Relaxed structures from a DFT study of Ni on Si's site at the Lomer edge dislocation in Si (Fd-3m)

They can include metastable forms and reference structures, such as a clean host or a free molecule. Learned potentials proposed many of the starting structures, and made any amorphous part.

The defect in the dipole's cell (NiSi559, charge -2, net moment 1.8 μB), relaxed in r2SCAN:
560
Lattice="19.118 -19.3038 -1.9265 19.1181 19.3038 1.9234 0 0 15.3992" pbc="T T T"
Si 19.199 -17.246 -0.001
Si 21.215 -15.863 -0.004
Si 17.39 -15.839 -0.003
Si 15.897 -11.672 -0.002
Si 19.631 -11.731 -0.004
Si 23.471 -11.727 -0.005
Si 12.129 -11.55 -0.002
Si 25.451 -10.363 -0.004
Si 14.053 -10.283 -0.002
Si 17.786 -10.309 -0.003
Si 21.555 -10.337 -0.005
Si 8.273 -6.476 0
Si 12.122 -6.464 -0.001
Si 15.845 -6.28 -0.002
Si 19.545 -6.173 -0.005
Si 23.403 -6.154 -0.005
Si 27.359 -6.041 -0.004
Si 31.274 -6.035 -0.001
Si 10.195 -5.239 0
Si 6.49 -5.025 -0.001
Si 13.905 -5.011 -0.001
Si 17.601 -4.779 -0.005
Si 21.407 -4.781 -0.005
Si 25.309 -4.744 -0.004
Si 33.337 -4.741 0
Si 29.318 -4.572 -0.002
Si 9.01 -1.24 -0.001
Si 11.395 -1.237 0.001
Si 5.41 -0.766 0
Si 1.54 -0.709 0.001
Si 15.005 -0.736 -0.004
Si 22.676 -0.703 -0.002
Si 35.905 -0.666 -0.001
Si 26.678 -0.56 -0.002
Si 31.962 -0.542 -0.001
Si 19.007 -0.44 -0.005
Si 20.186 1.943 1.794
Si 18.849 -18.591 1.923
Si 17.58 -14.481 1.922
Si 21.396 -14.491 1.922
Si 19.532 -13.1 1.921
Si 23.397 -13.13 1.92
Si 15.826 -12.987 1.924
Si 10.195 -9.011 1.923
Si 14.059 -8.994 1.922
Si 17.79 -8.969 1.921
Si 21.557 -8.944 1.919
Si 25.451 -8.927 1.921
Si 29.312 -8.926 1.924
Si 8.258 -7.754 1.924
Si 12.128 -7.742 1.923
Si 15.904 -7.602 1.919
Si 23.476 -7.559 1.919
Si 19.635 -7.546 1.917
Si 27.383 -7.483 1.924
Si 10.2 -3.991 1.925
Si 6.587 -3.722 1.924
Si 13.824 -3.704 1.921
Si 17.444 -3.378 1.888
Si 21.245 -3.4 1.915
Si 25.191 -3.361 1.931
Si 33.465 -3.341 1.925
Si 29.318 -3.111 1.926
Si 8.51 -2.477 1.923
Si 11.89 -2.475 1.925
Si 4.986 -2.101 1.925
Si 15.421 -2.076 1.915
Si 23.122 -2.03 1.896
Si 35.57 -2.021 1.924
Si 19.267 -1.947 1.875
Si 27.076 -1.903 1.923
Si 31.57 -1.895 1.924
Si 7.938 1.898 1.924
Si 12.44 1.901 1.925
Si 3.938 2.024 1.924
Si 16.423 2.048 1.925
Si 24.084 2.061 1.897
Si 34.521 2.103 1.922
Si 27.613 2.473 1.917
Si 30.999 2.483 1.924
Si 10.191 3.113 1.925
Si 6.043 3.345 1.922
Si 22.044 3.347 1.874
Si 14.326 3.354 1.931
Si 18.277 3.443 1.935
Si 25.674 3.696 1.918
Si 32.922 3.726 1.924
Si 29.303 3.99 1.921
Si 8.256 7.487 1.923
Si 12.124 7.486 1.926
Si 19.871 7.549 1.923
Si 16.026 7.57 1.927
Si 23.601 7.601 1.919
Si 27.376 7.741 1.922
Si 10.194 8.93 1.925
Si 14.052 8.937 1.927
Si 17.95 8.949 1.927
Si 21.717 8.972 1.923
Si 25.445 8.994 1.923
Si 29.309 9.01 1.922
Si 23.68 12.99 1.923
Si 16.11 13.135 1.927
Si 19.974 13.104 1.925
Si 18.112 14.495 1.925
Si 21.927 14.484 1.924
Si 19.199 -17.246 3.848
Si 21.215 -15.863 3.846
Si 17.39 -15.838 3.847
Si 15.896 -11.672 3.848
Si 19.631 -11.731 3.846
Si 23.471 -11.727 3.845
Si 12.128 -11.55 3.847
Si 25.451 -10.363 3.846
Si 14.053 -10.283 3.846
Si 17.786 -10.308 3.846
Si 21.554 -10.337 3.843
Si 12.123 -6.464 3.847
Si 15.852 -6.271 3.833
Si 19.542 -6.174 3.839
Si 23.403 -6.157 3.843
Si 31.275 -6.035 3.85
Si 10.194 -5.241 3.849
Si 6.491 -5.026 3.849
Si 13.906 -5.01 3.845
Si 17.608 -4.765 3.819
Si 21.406 -4.786 3.835
Si 33.337 -4.741 3.85
Si 29.317 -4.573 3.849
Si 9.005 -1.243 3.849
Si 14.985 -0.754 3.845
Si 18.857 -0.697 3.847
Si 22.715 -0.678 3.816
Si 35.904 -0.666 3.849
Si 26.661 -0.548 3.842
Si 31.961 -0.542 3.848
Si 7.545 0.545 3.849
Si 12.845 0.55 3.849
Si 3.603 0.67 3.849
Si 16.788 0.685 3.843
Si 20.655 0.737 3.807
Si 24.519 0.758 3.841
Si 34.096 0.769 3.847
Si 28.116 1.244 3.845
Si 30.5 1.246 3.848
Si 10.19 4.576 3.85
Si 6.17 4.745 3.848
Si 21.892 4.75 3.811
Si 25.596 5.007 3.839
Si 33.016 5.029 3.848
Si 29.308 5.239 3.845
Si 8.231 6.04 3.849
Si 19.968 6.176 3.846
Si 23.647 6.263 3.828
Si 27.378 6.463 3.845
Si 31.23 6.476 3.846
Si 21.721 10.311 3.847
Si 25.452 10.283 3.847
Si 23.61 11.674 3.848
Si 22.117 15.841 3.85
Si 20.308 17.25 3.849
Si 8.272 -6.48 3.851
Si 27.359 -6.042 3.853
Si 25.308 -4.748 3.851
Si 11.388 -1.241 3.851
Si 5.41 -0.766 3.85
Si 1.54 -0.709 3.851
Si 14.205 4.747 3.855
Si 18.089 4.81 3.852
Si 12.15 6.041 3.853
Si 16.097 6.173 3.856
Si 17.952 10.342 3.851
Si 14.053 10.371 3.852
Si 16.036 11.732 3.852
Si 19.876 11.735 3.85
Si 12.131 11.822 3.851
Si 18.292 15.867 3.851
Si 18.849 -18.591 5.773
Si 17.58 -14.48 5.773
Si 21.396 -14.491 5.771
Si 19.532 -13.099 5.771
Si 23.397 -13.13 5.77
Si 15.827 -12.986 5.773
Si 10.194 -9.012 5.773
Si 14.061 -8.991 5.767
Si 17.789 -8.968 5.769
Si 21.555 -8.944 5.768
Si 25.45 -8.928 5.77
Si 29.312 -8.926 5.775
Si 8.251 -7.762 5.774
Si 12.127 -7.742 5.772
Si 15.906 -7.596 5.761
Si 23.474 -7.56 5.768
Si 19.633 -7.545 5.765
Si 27.382 -7.484 5.775
Si 10.195 -3.993 5.774
Si 6.583 -3.723 5.774
Si 13.813 -3.713 5.773
Si 17.399 -3.445 5.766
Si 21.22 -3.427 5.766
Si 25.161 -3.339 5.766
Si 33.461 -3.341 5.775
Si 29.309 -3.108 5.772
Si 8.506 -2.478 5.773
Si 11.884 -2.477 5.775
Si 4.984 -2.101 5.775
Si 15.41 -2.089 5.769
Si 19.209 -2.041 5.771
Si 23.058 -2.01 5.759
Si 35.568 -2.02 5.773
Si 27.056 -1.892 5.771
Si 31.565 -1.893 5.773
Si 7.94 1.897 5.774
Si 12.448 1.897 5.775
Si 3.938 2.024 5.774
Si 16.445 2.025 5.773
Si 20.297 2.045 5.763
Si 24.094 2.09 5.768
Si 34.521 2.104 5.772
Si 27.62 2.48 5.771
Si 30.999 2.48 5.773
Si 10.195 3.113 5.775
Si 6.044 3.345 5.772
Si 14.342 3.346 5.777
Si 18.288 3.438 5.774
Si 22.105 3.448 5.771
Si 25.691 3.715 5.771
Si 32.922 3.725 5.773
Si 29.31 3.995 5.773
Si 8.256 7.487 5.773
Si 12.125 7.486 5.777
Si 19.875 7.549 5.771
Si 16.027 7.571 5.779
Si 23.595 7.591 5.758
Si 27.375 7.74 5.77
Si 10.194 8.929 5.776
Si 14.052 8.937 5.778
Si 17.952 8.948 5.775
Si 21.719 8.971 5.771
Si 25.44 8.988 5.766
Si 29.307 9.01 5.771
Si 23.681 12.988 5.773
Si 16.11 13.134 5.777
Si 19.975 13.103 5.776
Si 18.112 14.494 5.776
Si 21.927 14.483 5.775
Si 19.199 -17.246 7.698
Si 21.215 -15.863 7.696
Si 17.39 -15.838 7.697
Si 15.897 -11.669 7.698
Si 19.629 -11.729 7.696
Si 23.469 -11.726 7.695
Si 12.133 -11.544 7.699
Si 25.45 -10.363 7.695
Si 10.191 -10.292 7.7
Si 14.058 -10.273 7.698
Si 17.785 -10.305 7.697
Si 21.553 -10.335 7.694
Si 8.269 -6.481 7.697
Si 12.118 -6.467 7.698
Si 15.835 -6.296 7.697
Si 19.537 -6.183 7.694
Si 23.399 -6.16 7.694
Si 27.349 -6.033 7.696
Si 31.271 -6.034 7.698
Si 10.19 -5.242 7.698
Si 6.489 -5.027 7.699
Si 13.902 -5.015 7.699
Si 17.587 -4.801 7.695
Si 21.401 -4.794 7.695
Si 25.29 -4.731 7.695
Si 33.335 -4.74 7.699
Si 29.312 -4.569 7.697
Si 9.004 -1.244 7.699
Si 11.387 -1.242 7.7
Si 5.409 -0.766 7.699
Si 14.983 -0.76 7.696
Si 1.539 -0.709 7.7
Si 18.85 -0.705 7.696
Si 22.716 -0.672 7.695
Si 35.903 -0.666 7.698
Si 26.658 -0.545 7.697
Si 31.96 -0.541 7.698
Si 7.545 0.545 7.699
Si 12.846 0.548 7.7
Si 3.603 0.67 7.698
Si 16.788 0.678 7.701
Si 20.656 0.714 7.699
Si 24.521 0.766 7.699
Si 34.096 0.769 7.697
Si 28.116 1.246 7.697
Si 30.5 1.247 7.698
Si 10.192 4.575 7.699
Si 6.17 4.745 7.697
Si 14.213 4.741 7.702
Si 18.104 4.802 7.701
Si 21.918 4.803 7.701
Si 25.602 5.016 7.698
Si 33.017 5.029 7.698
Si 29.313 5.243 7.698
Si 8.232 6.04 7.698
Si 12.155 6.038 7.701
Si 16.105 6.168 7.702
Si 19.97 6.188 7.702
Si 23.67 6.297 7.699
Si 27.385 6.468 7.698
Si 31.234 6.481 7.698
Si 17.954 10.339 7.702
Si 21.722 10.307 7.699
Si 25.444 10.269 7.698
Si 14.052 10.372 7.701
Si 16.037 11.73 7.702
Si 19.878 11.732 7.7
Si 23.61 11.672 7.698
Si 12.13 11.823 7.701
Si 22.116 15.841 7.699
Si 18.291 15.867 7.701
Si 20.307 17.25 7.699
Si 18.849 -18.591 9.623
Si 17.58 -14.48 9.622
Si 21.395 -14.491 9.621
Si 19.532 -13.099 9.621
Si 23.396 -13.13 9.62
Si 15.826 -12.985 9.622
Si 10.196 -9.01 9.625
Si 14.062 -8.99 9.629
Si 17.789 -8.969 9.624
Si 21.554 -8.944 9.62
Si 25.45 -8.928 9.62
Si 29.312 -8.927 9.62
Si 8.258 -7.753 9.625
Si 12.128 -7.741 9.625
Si 15.907 -7.596 9.633
Si 23.473 -7.559 9.621
Si 19.633 -7.545 9.623
Si 27.381 -7.484 9.618
Si 10.194 -3.994 9.623
Si 6.583 -3.723 9.624
Si 13.812 -3.713 9.624
Si 17.399 -3.445 9.622
Si 21.219 -3.427 9.621
Si 25.16 -3.338 9.622
Si 33.461 -3.341 9.624
Si 29.309 -3.108 9.622
Si 8.506 -2.478 9.624
Si 11.883 -2.478 9.625
Si 4.984 -2.101 9.624
Si 15.41 -2.089 9.624
Si 19.208 -2.041 9.623
Si 23.057 -2.01 9.633
Si 35.568 -2.02 9.623
Si 27.056 -1.892 9.623
Si 31.566 -1.893 9.623
Si 7.94 1.897 9.623
Si 12.447 1.897 9.624
Si 3.938 2.024 9.623
Si 16.444 2.026 9.626
Si 20.295 2.045 9.633
Si 24.094 2.09 9.63
Si 34.521 2.104 9.622
Si 27.62 2.479 9.623
Si 30.999 2.48 9.624
Si 10.195 3.113 9.624
Si 6.044 3.345 9.622
Si 14.341 3.346 9.628
Si 18.287 3.438 9.629
Si 22.104 3.448 9.632
Si 25.69 3.714 9.624
Si 32.922 3.726 9.622
Si 29.309 3.995 9.623
Si 8.256 7.487 9.623
Si 12.126 7.484 9.624
Si 19.875 7.549 9.631
Si 16.027 7.572 9.624
Si 23.596 7.59 9.64
Si 27.376 7.741 9.626
Si 10.195 8.927 9.624
Si 14.052 8.937 9.624
Si 17.952 8.948 9.628
Si 21.719 8.971 9.627
Si 25.441 8.988 9.631
Si 23.679 12.988 9.623
Si 16.109 13.134 9.626
Si 19.974 13.103 9.625
Si 18.111 14.494 9.625
Si 21.926 14.483 9.624
Si 19.199 -17.246 11.548
Si 21.215 -15.863 11.546
Si 17.39 -15.838 11.547
Si 15.897 -11.672 11.548
Si 19.63 -11.731 11.546
Si 23.471 -11.727 11.545
Si 12.129 -11.55 11.549
Si 25.451 -10.363 11.545
Si 14.053 -10.283 11.55
Si 17.786 -10.308 11.548
Si 21.554 -10.336 11.545
Si 19.541 -6.174 11.549
Si 23.402 -6.157 11.545
Si 27.358 -6.042 11.54
Si 31.275 -6.036 11.547
Si 6.491 -5.025 11.55
Si 25.307 -4.747 11.54
Si 33.337 -4.74 11.549
Si 29.317 -4.573 11.546
Si 9.005 -1.243 11.548
Si 11.388 -1.241 11.55
Si 5.41 -0.766 11.549
Si 14.984 -0.753 11.547
Si 1.54 -0.709 11.55
Si 18.855 -0.696 11.545
Si 35.904 -0.666 11.548
Si 31.96 -0.542 11.548
Si 7.545 0.545 11.548
Si 3.603 0.67 11.548
Si 34.096 0.769 11.547
Si 28.116 1.244 11.548
Si 30.5 1.246 11.549
Si 10.189 4.576 11.549
Si 6.169 4.745 11.547
Si 14.204 4.748 11.549
Si 18.088 4.811 11.549
Si 33.016 5.03 11.546
Si 29.309 5.241 11.549
Si 8.231 6.04 11.548
Si 12.15 6.041 11.549
Si 16.097 6.174 11.548
Si 31.231 6.479 11.546
Si 14.053 10.37 11.55
Si 23.61 11.674 11.549
Si 12.131 11.822 11.549
Si 22.116 15.841 11.549
Si 20.307 17.249 11.548
Si 8.274 -6.476 11.55
Si 12.123 -6.464 11.55
Si 15.852 -6.272 11.562
Si 10.195 -5.239 11.55
Si 13.907 -5.01 11.553
Si 17.607 -4.765 11.569
Si 21.404 -4.785 11.554
Si 22.713 -0.677 11.576
Si 26.661 -0.548 11.551
Si 12.844 0.551 11.55
Si 16.787 0.686 11.559
Si 20.653 0.738 11.591
Si 24.518 0.759 11.557
Si 21.89 4.749 11.592
Si 25.596 5.007 11.556
Si 19.967 6.176 11.557
Si 23.646 6.262 11.57
Si 27.379 6.463 11.55
Si 17.952 10.342 11.552
Si 21.721 10.311 11.551
Si 25.452 10.283 11.55
Si 16.035 11.732 11.551
Si 19.876 11.735 11.55
Si 18.291 15.867 11.55
Si 18.849 -18.591 13.473
Si 17.58 -14.481 13.472
Si 21.396 -14.491 13.471
Si 19.532 -13.101 13.471
Si 23.396 -13.13 13.47
Si 15.826 -12.987 13.473
Si 10.195 -9.011 13.474
Si 14.059 -8.994 13.474
Si 17.79 -8.969 13.473
Si 21.556 -8.944 13.469
Si 25.451 -8.927 13.47
Si 29.312 -8.926 13.471
Si 8.257 -7.754 13.475
Si 12.128 -7.742 13.474
Si 15.904 -7.602 13.476
Si 23.476 -7.559 13.471
Si 19.635 -7.546 13.472
Si 27.382 -7.483 13.47
Si 10.201 -3.99 13.475
Si 6.587 -3.721 13.474
Si 13.823 -3.704 13.476
Si 17.443 -3.379 13.499
Si 21.243 -3.4 13.473
Si 25.189 -3.36 13.46
Si 33.464 -3.341 13.474
Si 29.318 -3.111 13.469
Si 8.51 -2.477 13.474
Si 11.891 -2.473 13.476
Si 4.986 -2.1 13.474
Si 15.42 -2.076 13.478
Si 23.119 -2.029 13.498
Si 35.57 -2.021 13.473
Si 19.264 -1.949 13.517
Si 27.075 -1.903 13.472
Si 31.569 -1.895 13.473
Si 7.938 1.898 13.473
Si 12.439 1.901 13.474
Si 3.938 2.024 13.473
Si 16.421 2.05 13.474
Si 24.083 2.061 13.501
Si 34.521 2.104 13.472
Si 27.614 2.474 13.475
Si 30.999 2.483 13.472
Si 10.19 3.113 13.474
Si 6.043 3.345 13.472
Si 22.043 3.345 13.53
Si 14.325 3.355 13.473
Si 18.275 3.444 13.467
Si 25.674 3.697 13.478
Si 32.922 3.727 13.471
Si 29.303 3.991 13.473
Si 8.256 7.487 13.472
Si 12.124 7.485 13.474
Si 19.871 7.549 13.479
Si 16.026 7.57 13.476
Si 23.601 7.601 13.478
Si 27.376 7.741 13.474
Si 10.194 8.929 13.473
Si 14.052 8.937 13.475
Si 17.95 8.949 13.476
Si 21.716 8.972 13.475
Si 25.445 8.994 13.474
Si 29.309 9.01 13.473
Si 23.68 12.99 13.473
Si 16.109 13.135 13.476
Si 19.974 13.104 13.475
Si 18.111 14.495 13.475
Si 21.927 14.484 13.474
Si 20.181 1.942 13.603
Si 7.546 0.545 15.398
Si 12.853 0.556 15.399
Si 3.603 0.67 15.398
Si 16.807 0.717 15.399
Ni 20.831 0.738 15.398
Si 24.519 0.692 15.399
Si 34.097 0.768 15.396
Si 28.125 1.235 15.396
Si 30.505 1.249 15.398
Si 10.189 4.576 15.399
Si 6.169 4.745 15.397
Si 14.204 4.748 15.401
Si 18.087 4.802 15.4
Si 21.906 4.778 15.4
Si 25.598 5.008 15.397
Si 33.016 5.028 15.397
Si 29.309 5.239 15.397
Si 8.231 6.04 15.398
Si 12.149 6.042 15.401
Si 16.099 6.171 15.401
Si 19.962 6.176 15.401
Si 23.658 6.279 15.398
Si 27.38 6.462 15.397
Si 31.231 6.476 15.397
Si 17.951 10.342 15.401
Si 21.72 10.311 15.399
Si 25.451 10.283 15.398
Si 14.053 10.37 15.4
Si 16.035 11.732 15.401
Si 19.876 11.735 15.4
Si 23.609 11.675 15.398
Si 12.131 11.822 15.4
Si 22.117 15.842 15.399
Si 18.292 15.867 15.4
Si 20.308 17.25 15.398
